Relaxed surfaces of Ba3NiNb2O9 (P-3m1)

Miller indices refer to the conventional cell with roughly a = 5.8 Å, c = 7.1 Å. A slab's termination, or an adsorbate's site, needn't be the most stable one. Unless it was free, the lattice is the bulk crystal's, which may come from another functional.

A (0001) slab with BaNb2Ni3O9 beyond the crystal's formula (10 Ba, 8 Nb, 6 Ni and 36 O atoms), relaxed in r2SCAN:
60
Lattice="5.7597 0 0 0 9.9761 0 0 0 29.9519" pbc="T T F"
Ni 2.88 5.01 8.505
Ni 0 9.866 8.565
O 0 1.664 9.135
O 1.454 4.008 9.071
O 4.305 4.008 9.071
O 2.88 6.676 9.15
Ba 2.88 1.624 9.168
O 1.556 9.204 9.151
O 4.204 9.204 9.151
Nb 0 3.385 10.139
Nb 2.88 8.224 10.161
O 1.444 2.487 11.418
O 4.315 2.487 11.418
O 0 4.923 11.407
O 2.88 0.029 11.47
O 1.473 7.511 11.479
O 4.287 7.511 11.479
Ba 2.88 4.986 11.572
Ba 0 9.974 11.585
Nb 0 6.67 12.641
Nb 2.88 1.648 12.689
O 1.389 5.83 13.719
O 4.371 5.83 13.719
O 0 8.251 13.744
O 1.473 0.863 13.764
O 4.287 0.863 13.764
Ba 0 3.336 13.838
O 2.88 3.287 13.755
Ba 2.88 8.304 13.828
Ni 0 0 14.976
Ni 2.88 4.988 14.976
Ba 2.88 1.672 16.124
Ba 0 6.64 16.114
O 0 1.725 16.208
O 1.389 4.146 16.233
O 4.371 4.146 16.233
O 2.88 6.689 16.197
O 1.473 9.113 16.188
O 4.287 9.113 16.188
Nb 0 3.306 17.311
Nb 2.88 8.328 17.263
Ba 0 0.002 18.367
Ba 2.88 4.99 18.38
O 1.473 2.465 18.473
O 4.287 2.465 18.473
O 0 5.054 18.545
O 1.444 7.489 18.534
O 4.315 7.489 18.534
O 2.88 9.947 18.482
Nb 2.88 1.752 19.791
Nb 0 6.591 19.813
O 1.556 0.773 20.801
O 4.204 0.773 20.801
O 2.88 3.3 20.802
O 0 8.312 20.817
Ba 2.88 8.352 20.784
O 1.454 5.969 20.881
O 4.305 5.969 20.881
Ni 0 0.11 21.387
Ni 2.88 4.966 21.447

A (0001) slab with BaNb2Ni5O9 beyond the crystal's formula (22 Ba, 16 Nb, 12 Ni and 72 O atoms, net moment 1.4 μB), relaxed in r2SCAN:
122
Lattice="9.9761 0 0 0 11.5194 0 0 0 29.9519" pbc="T T F"
Ni 0.082 0 8.524
Ni 5.07 3.038 8.583
Ni 9.763 5.76 8.568
Ni 5.07 8.481 8.583
O 1.836 0 8.973
O 6.789 2.682 9.043
O 9.247 4.098 9.036
O 3.878 4.334 9.014
O 3.878 7.186 9.014
O 9.247 7.421 9.036
O 6.789 8.838 9.043
Ba 6.683 0 9.096
Ba 1.663 2.882 9.112
Ba 1.663 8.638 9.112
O 4.218 1.423 9.185
O 9.178 1.43 9.179
O 4.218 10.097 9.185
O 9.178 10.089 9.179
O 1.562 5.76 9.28
Nb 3.399 0 10.15
Nb 8.286 2.917 10.136
Nb 3.308 5.76 10.096
Nb 8.286 8.602 10.136
O 2.476 1.429 11.398
O 7.468 1.413 11.442
O 0.021 2.863 11.45
O 7.509 4.274 11.409
O 4.94 5.76 11.407
O 7.509 7.245 11.409
O 0.021 8.657 11.45
O 2.476 10.09 11.398
O 7.468 10.106 11.442
O 4.982 0 11.46
O 2.489 4.285 11.453
O 2.489 7.234 11.453
Ba 9.974 0 11.599
Ba 4.98 2.879 11.58
Ba 0.007 5.76 11.582
Ba 4.98 8.641 11.58
Nb 6.625 5.76 12.602
Nb 6.672 0 12.704
Nb 1.658 2.879 12.684
Nb 1.658 8.64 12.684
O 5.843 4.369 13.698
O 8.242 5.76 13.695
O 5.843 7.151 13.698
O 8.277 0 13.769
O 5.845 1.402 13.769
O 0.867 1.469 13.771
O 3.288 2.856 13.754
Ba 8.311 2.892 13.823
O 0.854 4.276 13.757
Ba 3.322 5.76 13.803
O 0.854 7.243 13.757
Ba 8.311 8.628 13.823
O 3.288 8.664 13.754
O 0.867 10.05 13.771
O 5.845 10.117 13.769
Ba 3.327 0 13.864
Ni 0.014 0 14.988
Ni 4.988 2.88 14.976
Ni 9.962 5.76 14.964
Ni 4.988 8.64 14.976
Ba 6.654 0 16.149
Ba 1.665 2.868 16.129
Ba 6.649 5.76 16.088
Ba 1.665 8.651 16.129
O 9.122 1.484 16.195
O 6.689 2.904 16.198
O 9.109 4.29 16.181
O 4.131 4.357 16.183
O 1.699 5.76 16.183
O 4.131 7.162 16.183
O 9.109 7.229 16.181
O 6.689 8.615 16.198
O 9.122 10.036 16.195
O 1.734 0 16.257
O 4.133 1.391 16.253
O 4.133 10.128 16.253
Nb 3.304 5.76 17.248
Nb 3.351 0 17.35
Nb 8.319 2.88 17.268
Nb 8.319 8.639 17.268
Ba 9.969 0 18.37
Ba 4.996 2.881 18.372
Ba 0.002 5.76 18.353
Ba 4.996 8.638 18.372
O 5.036 0 18.545
O 2.467 1.486 18.543
O 7.488 1.474 18.499
O 9.955 2.897 18.502
O 2.508 4.347 18.51
O 4.994 5.76 18.492
O 2.508 7.173 18.51
O 9.955 8.623 18.502
O 2.467 10.034 18.543
O 7.488 10.045 18.499
O 7.5 4.33 18.554
O 7.5 7.189 18.554
Nb 1.69 2.843 19.816
Nb 6.577 5.76 19.802
Nb 1.69 8.677 19.816
Nb 6.668 0 19.856
O 8.414 0 20.672
Ba 8.313 2.878 20.84
O 0.798 4.329 20.772
O 5.758 4.337 20.767
O 0.798 7.19 20.772
O 5.758 7.183 20.767
Ba 8.313 8.641 20.84
O 6.098 1.426 20.938
O 0.729 1.661 20.916
O 3.188 3.078 20.909
Ba 3.293 5.76 20.856
O 3.188 8.442 20.909
O 0.729 9.858 20.916
O 6.098 10.094 20.938
O 8.14 5.76 20.979
Ni 0.213 0 21.384
Ni 4.906 2.721 21.369
Ni 9.894 5.76 21.428
Ni 4.906 8.798 21.369

A (0001) slab with BaNb2Ni5O9 beyond the crystal's formula (22 Ba, 16 Nb, 12 Ni and 72 O atoms, net moment 1.2 μB), relaxed in r2SCAN:
122
Lattice="5.7597 0 0 0 19.9522 0 0 0 29.9519" pbc="T T F"
Ni 2.88 4.869 8.517
Ni 2.88 15.047 8.461
Ni 0 10.041 8.613
Ni 0 19.78 8.568
O 1.323 4.101 9.03
O 4.437 4.101 9.03
O 0 11.803 9.027
Ba 2.88 1.598 9.133
Ba 0 6.626 9.08
O 1.47 8.986 9.065
O 4.29 8.986 9.065
Ba 2.88 11.64 9.1
O 1.475 14.048 9.096
O 4.284 14.048 9.096
O 2.88 16.713 9.117
O 0 1.637 9.161
O 2.88 6.598 9.169
O 1.593 19.234 9.167
O 4.167 19.234 9.167
Nb 2.88 8.284 10.111
Nb 0 13.417 10.091
Nb 0 3.269 10.161
Nb 2.88 18.222 10.154
O 1.454 2.512 11.415
O 4.306 2.512 11.415
O 0 4.988 11.385
O 1.426 7.454 11.423
O 4.334 7.454 11.423
O 2.88 9.964 11.353
O 1.456 12.442 11.384
O 4.304 12.442 11.384
O 2.88 0.059 11.499
O 0 14.925 11.455
Ba 2.88 15 11.541
O 1.466 17.501 11.506
O 4.294 17.501 11.506
Ba 2.88 4.976 11.591
Ba 0 9.994 11.571
Ba 0 19.908 11.588
Nb 2.88 11.665 12.646
Nb 2.88 1.63 12.72
Nb 0 6.651 12.67
Nb 0 16.644 12.652
O 1.396 5.831 13.74
O 4.363 5.831 13.74
O 0 8.264 13.732
O 1.486 10.821 13.71
O 4.274 10.821 13.71
O 2.88 13.259 13.721
O 1.396 15.814 13.745
O 4.364 15.814 13.745
O 1.467 0.872 13.784
O 4.292 0.872 13.784
Ba 0 3.329 13.839
O 2.88 3.286 13.763
Ba 2.88 8.318 13.797
Ba 0 13.323 13.827
O 0 18.233 13.784
Ba 2.88 18.265 13.848
Ni 0 9.983 14.945
Ni 2.88 4.988 14.976
Ni 2.88 14.964 14.976
Ni 0 19.945 15.007
Ba 0 6.647 16.112
Ba 2.88 11.664 16.104
Ba 0 16.606 16.125
O 0 1.712 16.22
Ba 2.88 1.658 16.155
O 1.396 4.145 16.212
O 4.363 4.145 16.212
O 2.88 6.69 16.189
O 1.467 9.104 16.168
O 4.292 9.104 16.168
O 0 11.695 16.168
O 1.396 14.114 16.207
O 4.364 14.114 16.207
O 2.88 16.67 16.231
O 1.486 19.108 16.242
O 4.274 19.108 16.242
Nb 2.88 8.347 17.232
Nb 0 3.325 17.281
Nb 0 13.285 17.3
Nb 2.88 18.263 17.306
Ba 2.88 5 18.361
Ba 0 10.02 18.364
O 1.466 12.427 18.446
O 4.294 12.427 18.446
Ba 2.88 14.928 18.411
Ba 0 19.934 18.38
O 1.426 2.522 18.529
O 4.334 2.522 18.529
O 1.454 7.464 18.537
O 4.306 7.464 18.537
O 2.88 9.917 18.453
O 0 15.004 18.497
O 2.88 0.012 18.599
O 0 4.989 18.566
O 1.456 17.486 18.568
O 4.304 17.486 18.568
Nb 2.88 1.693 19.841
Nb 0 6.707 19.791
Nb 2.88 11.707 19.798
Nb 0 16.511 19.861
O 2.88 3.379 20.783
O 0 8.339 20.791
Ba 2.88 8.378 20.818
O 1.593 10.694 20.785
O 4.167 10.694 20.785
O 2.88 13.215 20.835
O 1.47 0.99 20.887
O 4.29 0.99 20.887
Ba 0 3.35 20.872
O 1.323 5.875 20.921
O 4.437 5.875 20.921
O 1.475 15.88 20.856
O 4.284 15.88 20.856
O 0 18.125 20.925
Ba 2.88 18.289 20.851
Ni 0 19.887 21.339
Ni 2.88 5.107 21.435
Ni 0 10.149 21.384
Ni 2.88 14.881 21.491

A (0001) slab with Ba2Ni2O4 beyond the crystal's formula (14 Ba, 8 Nb, 6 Ni and 40 O atoms), relaxed in r2SCAN:
68
Lattice="5.7597 0 0 0 9.9761 0 0 0 32.4079" pbc="T T F"
Ba 2.618 8.165 7.841
O 1.999 5.911 8.02
O 5.733 8.612 8.038
Ni 2.801 5.057 9.363
Ni 5.744 9.826 9.37
Ba 0.054 6.606 9.974
O 0.014 1.657 10.348
O 4.326 4.122 10.304
O 1.559 9.159 10.336
Ba 2.856 1.673 10.383
O 1.464 4.104 10.445
O 3.025 6.712 10.408
O 4.278 9.22 10.477
Nb 5.725 3.312 11.31
Nb 2.907 8.306 11.461
O 4.288 2.479 12.613
O 5.719 4.988 12.641
O 1.417 7.476 12.609
Ba 0 0 12.733
O 2.84 0.004 12.704
O 1.429 2.464 12.67
Ba 2.873 4.979 12.706
O 4.289 7.519 12.731
Nb 2.861 1.67 13.932
Nb 5.757 6.627 13.904
O 1.416 5.834 14.946
O 1.482 0.87 15.015
O 4.289 0.864 14.963
O 2.891 3.294 14.973
Ba 5.751 3.324 15.041
O 4.373 5.837 14.99
O 0.034 8.256 14.965
Ba 2.879 8.309 15.061
Ni 0 0 16.204
Ni 2.88 4.988 16.204
Ba 2.88 1.667 17.347
O 5.725 1.72 17.443
O 1.387 4.139 17.418
Ba 0.009 6.653 17.367
O 2.869 6.682 17.435
O 1.47 9.112 17.445
O 4.277 9.106 17.393
O 4.344 4.142 17.462
Nb 0.002 3.349 18.503
Nb 2.899 8.306 18.476
Ba 0 0 19.675
O 1.471 2.457 19.677
Ba 2.886 4.997 19.702
O 4.331 7.512 19.738
O 2.92 9.972 19.704
O 4.342 2.5 19.799
O 0.04 4.988 19.767
O 1.472 7.497 19.795
Nb 2.853 1.67 20.947
Nb 0.035 6.664 21.098
O 1.482 0.757 21.931
O 2.734 3.264 22
O 4.296 5.872 21.962
Ba 2.904 8.303 22.024
O 4.201 0.817 22.072
O 1.434 5.855 22.104
O 5.746 8.319 22.06
Ba 5.706 3.37 22.434
Ni 0.016 0.15 23.038
Ni 2.959 4.919 23.044
O 0.026 1.364 24.37
O 3.761 4.065 24.388
Ba 3.142 1.811 24.567

A (0001) slab with Ba4Ni4O6 beyond the crystal's formula (28 Ba, 16 Nb, 12 Ni and 78 O atoms), relaxed in r2SCAN:
134
Lattice="9.9761 0 0 0 11.5194 0 0 0 37.0279" pbc="T T F"
Ba 8.773 8.155 10
Ba 3.328 6.091 10.233
O 0.916 6.807 10.284
O 5.681 7.34 10.435
O 0.123 10.103 10.415
Ni 0.26 5.548 11.502
Ni 5.091 8.519 11.692
Ni 9.959 11.36 11.682
Ni 4.889 3.06 12.186
O 3.998 4.639 12.25
Ba 1.531 8.696 12.396
Ba 6.685 5.804 12.522
O 8.968 7.4 12.547
Ba 6.638 0.064 12.644
O 9.192 1.465 12.616
Ba 1.655 2.829 12.628
O 6.717 2.839 12.646
O 9.184 4.298 12.593
O 4.139 10.09 12.591
O 1.66 0.041 12.732
O 4.172 1.375 12.689
O 3.921 7.311 12.683
O 1.621 5.757 12.845
O 6.604 8.807 12.839
O 9.012 10.205 12.92
Nb 8.366 2.896 13.581
Nb 3.34 11.46 13.622
Nb 3.271 5.822 13.753
Nb 8.283 8.671 13.759
O 5.044 5.718 14.82
O 7.496 1.385 14.94
O 0.051 2.879 14.915
O 2.604 4.254 14.907
O 7.518 4.311 14.944
O 0.022 8.591 14.949
O 2.505 10.033 14.947
O 5.011 11.479 14.95
Ba 0.01 0.025 15.046
O 2.511 1.432 15.004
Ba 9.961 5.756 14.993
O 7.496 7.171 14.951
Ba 4.965 8.66 15.049
Ba 5.021 2.835 15.133
O 2.531 7.139 15.069
O 7.471 10.044 15.142
Nb 1.68 2.853 16.219
Nb 6.67 5.742 16.197
Nb 1.651 8.658 16.231
Nb 6.665 11.513 16.242
O 0.865 4.309 17.213
O 5.822 7.152 17.213
O 8.258 0.037 17.342
O 5.826 1.42 17.285
O 0.839 1.506 17.308
O 3.273 2.882 17.314
Ba 8.327 2.876 17.336
O 5.828 4.363 17.253
O 8.257 5.757 17.28
O 0.834 7.26 17.293
O 3.26 8.668 17.311
O 0.839 10.061 17.265
O 5.809 10.15 17.341
Ba 3.325 5.754 17.373
Ba 8.304 8.635 17.38
Ba 3.339 11.516 17.36
Ni 9.963 0.005 18.542
Ni 4.988 2.88 18.514
Ni 0.013 5.755 18.486
Ni 4.988 8.64 18.514
Ba 1.672 8.644 19.648
O 1.719 0.002 19.748
Ba 6.651 0.006 19.655
Ba 1.649 2.884 19.692
O 6.703 2.877 19.714
O 4.15 4.34 19.743
O 9.137 4.254 19.72
O 1.718 5.722 19.686
Ba 6.638 5.764 19.668
O 4.167 7.129 19.687
O 6.716 8.611 19.716
O 9.142 10.019 19.734
O 4.148 1.397 19.775
O 9.111 1.451 19.815
O 9.137 7.218 19.763
O 4.154 10.127 19.815
Nb 3.307 0.018 20.831
Nb 8.296 2.907 20.809
Nb 3.311 5.767 20.785
Nb 8.325 8.621 20.797
Ba 4.955 2.925 21.895
O 2.505 7.235 21.886
Ba 0.015 0.004 22.035
O 7.465 4.328 22.024
Ba 9.967 5.735 21.982
Ba 5.011 8.619 21.979
O 7.446 10.14 21.959
O 2.458 1.449 22.084
O 7.373 1.506 22.12
O 9.925 2.88 22.113
O 2.48 4.375 22.088
O 4.965 5.8 22.078
O 7.471 7.246 22.081
O 9.954 8.688 22.079
O 2.48 10.108 22.076
O 4.932 0.041 22.208
Nb 1.693 8.608 23.269
Nb 6.705 11.457 23.275
Nb 1.61 2.864 23.446
Nb 6.636 5.819 23.406
O 0.964 7.074 24.108
O 8.355 0.002 24.183
O 3.372 8.472 24.189
O 5.804 4.384 24.338
O 8.316 5.719 24.296
O 6.055 9.968 24.345
O 0.792 1.461 24.435
O 3.26 2.921 24.382
Ba 8.321 2.931 24.4
O 0.785 4.295 24.411
Ba 3.338 5.696 24.384
O 5.837 7.189 24.437
O 1.008 9.879 24.481
Ba 3.291 11.475 24.506
Ba 8.445 8.583 24.632
O 5.978 1.121 24.778
Ni 5.087 2.699 24.841
Ni 0.018 5.919 25.346
Ni 4.886 8.76 25.335
Ni 9.716 0.211 25.526
O 9.853 7.176 26.613
O 4.295 9.94 26.593
O 9.06 10.472 26.744
Ba 6.649 11.189 26.795
Ba 1.204 9.125 27.027

A (0001) slab (12 Ba, 8 Nb, 4 Ni and 36 O atoms), relaxed in r2SCAN:
60
Lattice="5.7597 0 0 0 9.9761 0 0 0 29.9519" pbc="T T F"
Ni 0 9.959 8.492
Ba 0 6.501 9.034
O 1.494 9.114 9.027
O 4.266 9.114 9.027
O 0 1.702 9.051
Ba 2.88 1.812 9.133
O 1.395 4.123 9.219
O 4.365 4.123 9.219
O 2.88 6.704 9.193
Nb 0 3.354 10.132
Nb 2.88 8.257 10.128
O 2.88 0.039 11.414
O 0 5.009 11.433
Ba 2.88 4.977 11.386
O 1.422 7.518 11.392
O 4.338 7.518 11.392
O 1.448 2.446 11.453
O 4.311 2.446 11.453
Ba 0 0.007 11.604
Nb 2.88 1.659 12.696
Nb 0 6.643 12.694
O 2.88 3.287 13.741
O 1.408 5.859 13.722
O 4.352 5.859 13.722
O 1.481 0.835 13.781
O 4.279 0.835 13.781
Ba 0 3.316 13.817
O 0 8.264 13.753
Ba 2.88 8.318 13.813
Ni 2.88 4.985 14.943
Ni 0 0.002 15.009
Ba 2.88 1.671 16.135
Ba 0 6.645 16.139
O 0 1.7 16.211
O 1.399 4.152 16.172
O 4.361 4.152 16.172
O 2.88 6.699 16.199
O 1.472 9.105 16.23
O 4.288 9.105 16.23
Nb 0 3.329 17.257
Nb 2.88 8.32 17.259
Ba 2.88 4.98 18.348
O 1.431 2.541 18.499
O 4.328 2.541 18.499
O 0 4.948 18.538
O 2.88 9.955 18.52
Ba 0 0.01 18.567
O 1.458 7.445 18.56
O 4.302 7.445 18.56
Nb 2.88 1.633 19.82
Nb 0 6.707 19.824
O 1.485 0.865 20.734
O 4.275 0.865 20.734
Ba 0 3.175 20.819
O 0 8.26 20.758
O 2.88 3.286 20.9
O 1.386 5.85 20.926
O 4.374 5.85 20.926
Ba 2.88 8.462 20.918
Ni 2.88 5.005 21.46
